Relaxed structures: C2/m CoGe(001) on C2/m Ni3Sn4(20-1)

4 cells of CoGe(001) on 3 of Ni3Sn4(20-1), with [010] along [1-12]; the film is strained by +0.8% and −3.4% in the plane and +1.2% along its normal. The learned potential PET-MAD placed the film on the substrate, for up to three pairs of terminations. DFT then relaxed up to 6 Å on each side of the interface, with the rest of the substrate held and the rest of the film rigid, and the same atoms of each slab alone.

The interface (48 Co, 48 Ge, 27 Ni and 36 Sn atoms), relaxed in r2SCAN+rVV10:
159
Lattice="-2.0203 6.8793 0 -12.1219 0 0 0 0 40.32" pbc="T T F"
Sn -10.106 2.363 7.004
Sn -6.065 2.363 7.004
Sn -2.025 2.363 7.004
Sn -12.124 4.742 7.22
Sn -8.083 4.742 7.22
Sn -4.042 4.742 7.22
Sn -10.104 6.811 8.577
Sn -6.064 6.811 8.577
Sn -2.023 6.811 8.577
Ni -10.101 4.158 8.984
Ni -6.06 4.158 8.984
Ni -2.019 4.158 8.984
Ni -10.101 1.39 9.341
Ni -6.061 1.39 9.341
Ni -2.02 1.39 9.341
Ni -12.121 5.6 9.835
Ni -8.08 5.6 9.835
Ni -4.04 5.6 9.835
Sn -12.121 2.888 9.969
Sn -8.08 2.888 9.969
Sn -4.04 2.888 9.969
Sn -10.101 5.071 11.43
Sn -6.06 5.071 11.43
Sn -2.02 5.071 11.43
Sn -10.102 0.519 11.699
Sn -6.062 0.519 11.699
Sn -2.021 0.519 11.699
Sn -12.122 2.696 13.005
Sn -8.081 2.696 13.005
Sn -4.041 2.696 13.005
Ni -10.101 6.855 13.338
Ni -6.061 6.855 13.338
Ni -2.02 6.855 13.338
Ni -10.101 4.15 13.754
Ni -6.061 4.15 13.754
Ni -2.02 4.15 13.754
Ni -6.048 1.421 14.145
Ni -10.125 1.429 14.179
Ni -2.019 1.431 14.178
Sn -12.119 5.607 14.537
Sn -8.087 5.611 14.502
Sn -4.031 5.606 14.537
Sn -4.015 0.848 15.846
Sn -8.098 0.905 15.804
Sn -12.145 0.868 15.881
Sn -6.03 3.212 16.045
Sn -10.157 3.22 16.064
Sn -1.987 3.245 16.084
Sn -8.123 5.398 17.428
Ni -8.052 2.787 17.542
Sn -4.178 5.274 17.534
Sn -12.057 5.439 17.523
Ni -3.991 2.665 17.66
Ni -12.186 2.746 17.777
Ni -8.06 0.106 18.234
Ni -14.059 6.824 18.264
Ni -4.048 0.006 18.359
Ni -10.147 4.055 18.544
Ni -2.022 4.162 18.619
Sn -6.002 1.572 18.721
Sn -10.214 1.521 18.91
Sn -2.032 1.478 18.903
Ni -6.414 4.515 19.175
Co -8.117 2.51 19.885
Co -8.815 5.425 19.872
Co -3.51 5.94 19.865
Ge -12.281 3.48 20.293
Ge -13.226 6.054 20.581
Ge -7.965 0.334 20.722
Ge -3.226 3.773 20.656
Co -12.351 1.183 20.779
Ge -6.869 6.273 20.758
Ge -6.128 3.027 20.986
Ge -9.541 3.648 21.285
Co -11.149 5.309 21.343
Co -4.205 1.743 21.424
Co -9.929 1.267 21.516
Ge -2.418 0.296 21.594
Co -5.045 4.926 21.598
Co -1.82 2.548 22.062
Co -2.741 5.634 22.216
Co -7.854 2.208 22.324
Co -8.813 5.794 22.261
Co -11.458 3.031 22.791
Co -6.408 6.516 23.12
Ge -12.386 0.917 23.189
Co -12.541 6.429 23.179
Co -5.512 3.014 23.254
Ge -7.385 4.325 23.312
Ge -6.316 0.869 23.385
Ge -13.365 4.315 23.402
Ge -3.503 1.835 23.787
Ge -10.594 5.202 23.762
Ge -9.604 1.697 23.861
Ge -4.502 5.136 23.872
Co -1.311 2.39 24.627
Co -7.452 2.417 24.703
Co -8.425 5.854 24.69
Co -2.385 5.904 24.661
Ge -11.322 3.098 25.576
Ge -5.261 3.098 25.576
Ge -12.333 6.537 25.576
Ge -6.272 6.537 25.576
Ge -7.473 0.532 26.05
Ge -1.412 0.532 26.05
Ge -8.483 3.971 26.05
Ge -2.422 3.971 26.05
Co -9.363 1.834 26.267
Co -3.302 1.834 26.267
Co -10.373 5.274 26.267
Co -4.312 5.274 26.267
Co -7.036 2.544 27.117
Co -0.975 2.544 27.117
Co -8.046 5.984 27.117
Co -1.985 5.984 27.117
Co -10.775 3.256 27.968
Co -4.714 3.256 27.968
Co -11.785 6.696 27.968
Co -5.724 6.696 27.968
Ge -11.652 1.117 28.187
Ge -5.591 1.117 28.187
Ge -12.662 4.556 28.187
Ge -6.601 4.556 28.187
Ge -8.804 1.987 28.621
Ge -2.743 1.987 28.621
Ge -9.815 5.427 28.621
Ge -3.754 5.427 28.621
Co -12.692 2.671 29.569
Co -6.631 2.671 29.569
Co -13.702 6.111 29.569
Co -7.641 6.111 29.569
Ge -10.558 3.335 30.385
Ge -4.497 3.335 30.385
Ge -11.568 6.775 30.385
Ge -5.507 6.775 30.385
Ge -6.709 0.77 30.947
Ge -0.648 0.77 30.947
Ge -7.719 4.21 30.947
Ge -1.659 4.21 30.947
Co -8.602 2.062 31.02
Co -2.542 2.062 31.02
Co -9.613 5.501 31.02
Co -3.552 5.501 31.02
Co -12.36 2.771 32.094
Co -6.299 2.771 32.094
Co -13.37 6.211 32.094
Co -7.309 6.211 32.094
Co -8.914 0.081 32.66
Co -2.853 0.081 32.66
Co -9.924 3.52 32.66
Co -3.863 3.52 32.66
Ge -10.733 1.399 32.906
Ge -4.673 1.399 32.906
Ge -11.744 4.838 32.906
Ge -5.683 4.838 32.906
Ge -8.134 2.179 33.376
Ge -2.073 2.179 33.376
Ge -9.144 5.618 33.376
Ge -3.083 5.618 33.376

The strained slab of C2/m CoGe(001) alone (48 Co and 48 Ge atoms), relaxed in r2SCAN+rVV10:
96
Lattice="-2.0203 6.8793 0 -12.1219 0 0 0 0 26.88" pbc="T T F"
Co -7.955 2.546 6.71
Co -2.946 5.753 6.739
Co -8.68 5.265 6.772
Ge -7.872 0.297 7.229
Ge -12.908 6.182 7.353
Ge -12.223 3.339 7.472
Ge -3.245 3.657 7.546
Ge -2.355 0.446 7.556
Ge -5.917 3.067 7.551
Ge -6.867 6.339 7.585
Co -12.245 1.064 7.83
Ge -9.581 3.5 7.976
Co -11.024 5.256 8.195
Co -9.765 1.226 8.279
Co -4.946 5.119 8.313
Co -4.151 1.624 8.382
Co -1.786 2.442 8.929
Co -7.703 2.223 8.996
Co -2.698 5.724 8.979
Co -8.816 5.797 9.031
Co -11.437 2.986 9.769
Co -12.529 6.453 9.923
Co -5.451 3.126 9.954
Co -6.421 6.392 9.959
Ge -6.214 0.903 10.094
Ge -0.315 0.874 10.13
Ge -13.377 4.325 10.134
Ge -7.434 4.279 10.08
Ge -9.505 1.692 10.594
Ge -3.474 1.76 10.616
Ge -10.576 5.207 10.576
Ge -4.452 5.21 10.613
Co -1.32 2.427 11.434
Co -7.391 2.398 11.455
Co -8.419 5.876 11.458
Co -2.348 5.872 11.461
Ge -11.29 3.1 12.352
Ge -5.229 3.1 12.352
Ge -12.301 6.539 12.352
Ge -6.24 6.539 12.352
Ge -7.441 0.534 12.825
Ge -1.38 0.534 12.825
Ge -8.451 3.974 12.825
Ge -2.39 3.974 12.825
Co -9.331 1.837 13.042
Co -3.27 1.837 13.042
Co -10.341 5.276 13.042
Co -4.28 5.276 13.042
Co -7.004 2.546 13.893
Co -0.943 2.546 13.893
Co -8.014 5.986 13.893
Co -1.953 5.986 13.893
Co -10.743 3.259 14.744
Co -4.682 3.259 14.744
Co -11.753 6.698 14.744
Co -5.692 6.698 14.744
Ge -11.62 1.119 14.963
Ge -5.559 1.119 14.963
Ge -12.63 4.558 14.963
Ge -6.569 4.558 14.963
Ge -8.772 1.99 15.397
Ge -2.711 1.99 15.397
Ge -9.783 5.429 15.397
Ge -3.722 5.429 15.397
Co -12.66 2.674 16.344
Co -6.599 2.674 16.344
Co -13.67 6.113 16.344
Co -7.609 6.113 16.344
Ge -10.526 3.338 17.161
Ge -4.465 3.338 17.161
Ge -11.536 6.777 17.161
Ge -5.475 6.777 17.161
Ge -6.677 0.772 17.723
Ge -0.616 0.772 17.723
Ge -7.687 4.212 17.723
Ge -1.627 4.212 17.723
Co -8.57 2.064 17.795
Co -2.509 2.064 17.795
Co -9.581 5.504 17.795
Co -3.52 5.504 17.795
Co -12.328 2.773 18.87
Co -6.267 2.773 18.87
Co -13.338 6.213 18.87
Co -7.277 6.213 18.87
Co -8.882 0.083 19.436
Co -2.821 0.083 19.436
Co -9.892 3.522 19.436
Co -3.831 3.522 19.436
Ge -10.701 1.401 19.681
Ge -4.641 1.401 19.681
Ge -11.712 4.841 19.681
Ge -5.651 4.841 19.681
Ge -8.102 2.181 20.152
Ge -2.041 2.181 20.152
Ge -9.112 5.621 20.152
Ge -3.051 5.621 20.152

The interface (48 Co, 48 Ge, 27 Ni and 36 Sn atoms), relaxed in r2SCAN+rVV10:
159
Lattice="-2.0203 6.8793 0 -12.1219 0 0 0 0 40.32" pbc="T T F"
Sn -12.12 4.444 6.642
Sn -8.08 4.444 6.642
Sn -4.039 4.444 6.642
Sn -10.101 6.759 7.86
Sn -6.061 6.759 7.86
Sn -2.02 6.759 7.86
Ni -10.101 4.13 8.291
Ni -6.06 4.13 8.291
Ni -2.019 4.13 8.291
Ni -10.101 1.385 8.57
Ni -6.06 1.385 8.57
Ni -2.019 1.385 8.57
Ni -12.121 5.607 9.111
Ni -8.081 5.607 9.111
Ni -4.04 5.607 9.111
Sn -12.121 2.829 9.247
Sn -8.08 2.829 9.247
Sn -4.04 2.829 9.247
Sn -10.101 5.059 10.695
Sn -6.06 5.059 10.695
Sn -2.02 5.059 10.695
Sn -10.102 0.51 10.944
Sn -6.061 0.51 10.944
Sn -2.021 0.51 10.944
Sn -12.122 2.696 12.262
Sn -8.081 2.696 12.262
Sn -4.041 2.696 12.262
Ni -10.101 6.855 12.595
Ni -6.061 6.855 12.595
Ni -2.02 6.855 12.595
Ni -10.101 4.15 13.011
Ni -6.061 4.15 13.011
Ni -2.02 4.15 13.011
Ni -10.101 1.445 13.428
Ni -6.061 1.445 13.428
Ni -2.02 1.445 13.428
Sn -12.122 5.603 13.76
Sn -8.081 5.603 13.76
Sn -4.041 5.603 13.76
Sn -12.099 0.945 15.084
Sn -8.12 0.914 15.081
Sn -4.039 0.87 15.145
Sn -6.047 3.176 15.311
Sn -2.032 3.212 15.348
Sn -10.088 3.26 15.427
Sn -12.152 5.497 16.697
Sn -3.997 5.545 16.67
Sn -8.108 5.575 16.652
Ni -8.065 2.676 17.009
Ni -4.05 2.619 17.062
Ni -12.095 2.655 17.055
Ni -8.137 0.028 17.455
Ni -0.02 0.05 17.466
Ni -6.02 4.269 17.502
Ni -2.005 4.159 17.685
Ni -6.024 6.878 17.652
Ni -10.099 4.335 17.855
Sn -6.186 1.362 18.319
Sn -2.005 1.544 18.281
Sn -10.088 1.462 18.35
Sn -7.75 4.126 19.19
Sn -4.111 4.098 19.245
Sn -12.278 4.258 19.438
Co -4.274 1.583 19.903
Co -10.78 6.518 19.894
Co -4.461 6.565 20.013
Co -9.889 3.282 20.113
Ge -8.52 1.677 21.107
Ge -6.556 6.195 21.068
Ge -2.249 1.796 21.223
Ge -5.815 2.61 21.227
Ge -12.753 6.299 21.193
Ge -11.614 2.337 21.29
Ge -9.585 5.201 21.403
Ge -3.255 5.178 21.582
Co -6.561 0.429 21.697
Co -7.641 3.957 21.659
Co -0.541 0.43 21.883
Co -1.283 3.922 21.901
Co -3.772 3.034 22.384
Co -10.86 6.734 22.538
Co -4.796 6.708 22.55
Co -9.774 3.109 22.592
Co -7.089 5.892 23.445
Co -6.105 2.531 23.509
Ge -11.296 4.615 23.51
Co -13.164 5.961 23.538
Co -12.117 2.43 23.574
Ge -5.113 4.641 23.552
Ge -4.233 1.178 23.701
Ge -10.2 1.199 23.787
Ge -7.015 0.308 24.084
Ge -1.981 3.725 24.14
Ge -8.048 3.783 24.123
Ge -0.999 0.319 24.176
Co -10.188 3.147 25.015
Co -4.112 3.108 24.971
Co -11.155 6.466 24.99
Co -5.147 6.494 24.999
Ge -12.355 2.404 25.903
Ge -6.295 2.404 25.903
Ge -13.366 5.844 25.903
Ge -7.305 5.844 25.903
Ge -9.134 1.53 26.376
Ge -3.073 1.53 26.376
Ge -10.144 4.97 26.376
Ge -4.083 4.97 26.376
Co -7.244 0.228 26.593
Co -1.183 0.228 26.593
Co -8.254 3.668 26.593
Co -2.193 3.668 26.593
Co -10.581 2.958 27.444
Co -4.52 2.958 27.444
Co -11.591 6.397 27.444
Co -5.531 6.397 27.444
Co -6.842 2.246 28.295
Co -0.781 2.246 28.295
Co -7.853 5.685 28.295
Co -1.792 5.685 28.295
Ge -11.015 0.946 28.514
Ge -4.955 0.946 28.514
Ge -12.026 4.385 28.514
Ge -5.965 4.385 28.514
Ge -7.802 0.075 28.948
Ge -1.742 0.075 28.948
Ge -8.813 3.515 28.948
Ge -2.752 3.515 28.948
Co -10.986 2.83 29.895
Co -4.925 2.83 29.895
Co -11.996 6.27 29.895
Co -5.935 6.27 29.895
Ge -7.059 2.166 30.712
Ge -0.998 2.166 30.712
Ge -8.069 5.606 30.712
Ge -2.008 5.606 30.712
Co -8.004 0.001 31.346
Co -1.943 0.001 31.346
Ge -9.898 1.292 31.274
Ge -3.837 1.292 31.274
Co -9.014 3.44 31.346
Co -2.954 3.44 31.346
Ge -10.908 4.732 31.274
Ge -4.847 4.732 31.274
Co -11.318 2.731 32.421
Co -5.257 2.731 32.421
Co -12.328 6.17 32.421
Co -6.267 6.17 32.421
Co -7.693 1.982 32.987
Co -1.632 1.982 32.987
Co -8.703 5.421 32.987
Co -2.642 5.421 32.987
Ge -11.934 0.663 33.232
Ge -5.873 0.663 33.232
Ge -12.944 4.103 33.232
Ge -6.883 4.103 33.232
Ge -9.483 3.323 33.703
Ge -3.422 3.323 33.703
Ge -10.493 6.763 33.703
Ge -4.432 6.763 33.703

The interface (48 Co, 48 Ge, 27 Ni and 36 Sn atoms), relaxed in r2SCAN+rVV10:
159
Lattice="-2.0203 6.8793 0 -12.1219 0 0 0 0 40.32" pbc="T T F"
Sn -10.104 3.965 6.862
Sn -6.063 3.965 6.862
Sn -2.022 3.965 6.862
Ni -10.103 1.421 7.404
Ni -6.062 1.421 7.404
Ni -2.022 1.421 7.404
Ni -12.124 5.493 7.517
Ni -8.084 5.493 7.517
Ni -4.043 5.493 7.517
Sn -12.123 0.121 7.986
Sn -8.083 0.121 7.986
Sn -4.042 0.121 7.986
Ni -12.124 2.889 8.043
Ni -8.084 2.889 8.043
Ni -4.043 2.889 8.043
Sn -10.103 2.338 9.687
Sn -6.062 2.338 9.687
Sn -2.022 2.338 9.687
Sn -12.123 4.696 9.892
Sn -8.082 4.696 9.892
Sn -4.041 4.696 9.892
Sn -10.102 6.846 11.13
Sn -6.061 6.846 11.13
Sn -2.021 6.846 11.13
Ni -10.101 4.125 11.55
Ni -6.061 4.125 11.55
Ni -2.02 4.125 11.55
Ni -10.101 1.42 11.966
Ni -6.061 1.42 11.966
Ni -2.02 1.42 11.966
Ni -12.122 5.595 12.383
Ni -8.081 5.595 12.383
Ni -4.041 5.595 12.383
Sn -12.122 2.874 12.716
Sn -8.081 2.874 12.716
Sn -4.041 2.874 12.716
Sn -10.114 5.128 13.938
Sn -6.045 5.079 13.977
Sn -2.013 5.034 14.095
Sn -6.061 0.524 14.293
Sn -1.949 0.495 14.31
Sn -10.168 0.503 14.373
Sn -8.108 2.596 15.629
Sn -3.991 2.651 15.697
Sn -12.127 2.75 15.723
Ni -10.152 6.825 15.892
Ni -6.046 6.843 15.853
Ni -14.1 6.783 16.098
Ni -10.076 4.178 16.189
Ni -6.056 4.051 16.267
Ni -2.029 4.151 16.55
Ni -1.927 1.413 16.754
Ni -6.136 1.339 16.896
Ni -10.12 1.557 16.93
Sn -8.031 5.573 16.954
Sn -4.109 5.57 17.175
Sn -12.099 5.606 17.354
Sn -3.85 0.657 18.311
Sn -8.092 0.708 18.54
Sn -12.201 1.162 18.573
Sn -9.801 3.803 18.595
Sn -6.001 3.179 18.658
Sn -2.531 4.004 19.11
Co -10.032 1.707 19.834
Co -4.977 5.171 19.812
Co -11.115 5.566 19.829
Co -4.164 2.212 20.096
Ge -3.094 6.077 20.943
Ge -8.055 2.599 20.957
Ge -11.282 3.46 20.954
Ge -9.104 5.98 20.969
Ge -6.265 6.874 20.96
Ge -2.07 2.311 21.098
Co -12.175 1.311 21.342
Ge -12.398 6.781 21.299
Co -13.24 4.606 21.445
Ge -5.379 3.425 21.563
Co -7.184 4.806 21.591
Co -6.157 1.196 21.686
Co -9.968 2.024 22.328
Co -10.951 5.319 22.375
Co -4.907 5.544 22.373
Co -3.881 1.84 22.492
Co -2.521 6.138 23.242
Ge -8.509 0.533 23.345
Co -7.588 2.702 23.296
Co -1.534 2.666 23.327
Co -8.65 6.099 23.347
Ge -3.438 3.981 23.391
Ge -9.495 3.959 23.491
Ge -2.39 0.531 23.608
Ge -11.698 1.412 23.889
Ge -12.721 4.823 23.908
Ge -6.668 4.886 23.944
Ge -5.66 1.365 24.004
Co -9.559 2.046 24.802
Co -10.596 5.532 24.815
Co -4.489 5.479 24.822
Co -3.493 2.114 24.856
Ge -7.39 2.752 25.72
Ge -1.329 2.752 25.72
Ge -8.4 6.191 25.72
Ge -2.339 6.191 25.72
Ge -9.601 0.186 26.193
Ge -3.54 0.186 26.193
Ge -10.611 3.626 26.193
Ge -4.55 3.626 26.193
Co -11.491 1.489 26.41
Co -5.43 1.489 26.41
Co -12.502 4.928 26.41
Co -6.441 4.928 26.41
Co -9.164 2.199 27.261
Co -3.103 2.199 27.261
Co -10.174 5.638 27.261
Co -4.113 5.638 27.261
Co -12.903 2.911 28.112
Co -6.842 2.911 28.112
Co -13.913 6.35 28.112
Co -7.852 6.35 28.112
Ge -7.72 0.771 28.331
Ge -1.659 0.771 28.331
Ge -8.73 4.21 28.331
Ge -2.669 4.21 28.331
Ge -10.933 1.642 28.765
Ge -4.872 1.642 28.765
Ge -11.943 5.081 28.765
Ge -5.882 5.081 28.765
Co -8.759 2.326 29.712
Co -2.699 2.326 29.712
Co -9.77 5.766 29.712
Co -3.709 5.766 29.712
Ge -12.686 2.99 30.529
Ge -6.625 2.99 30.529
Ge -13.696 6.429 30.529
Ge -7.635 6.429 30.529
Ge -8.838 0.424 31.091
Ge -2.777 0.424 31.091
Ge -9.848 3.864 31.091
Ge -3.787 3.864 31.091
Co -10.731 1.716 31.163
Co -4.67 1.716 31.163
Co -11.741 5.156 31.163
Co -5.68 5.156 31.163
Co -8.427 2.426 32.238
Co -2.366 2.426 32.238
Co -9.438 5.865 32.238
Co -3.377 5.865 32.238
Co -12.053 3.175 32.804
Co -5.992 3.175 32.804
Co -13.063 6.614 32.804
Co -7.002 6.614 32.804
Ge -6.801 1.053 33.049
Ge -0.74 1.053 33.049
Ge -7.811 4.493 33.049
Ge -1.75 4.493 33.049
Ge -10.262 1.833 33.519
Ge -4.201 1.833 33.519
Ge -11.273 5.273 33.519
Ge -5.212 5.273 33.519
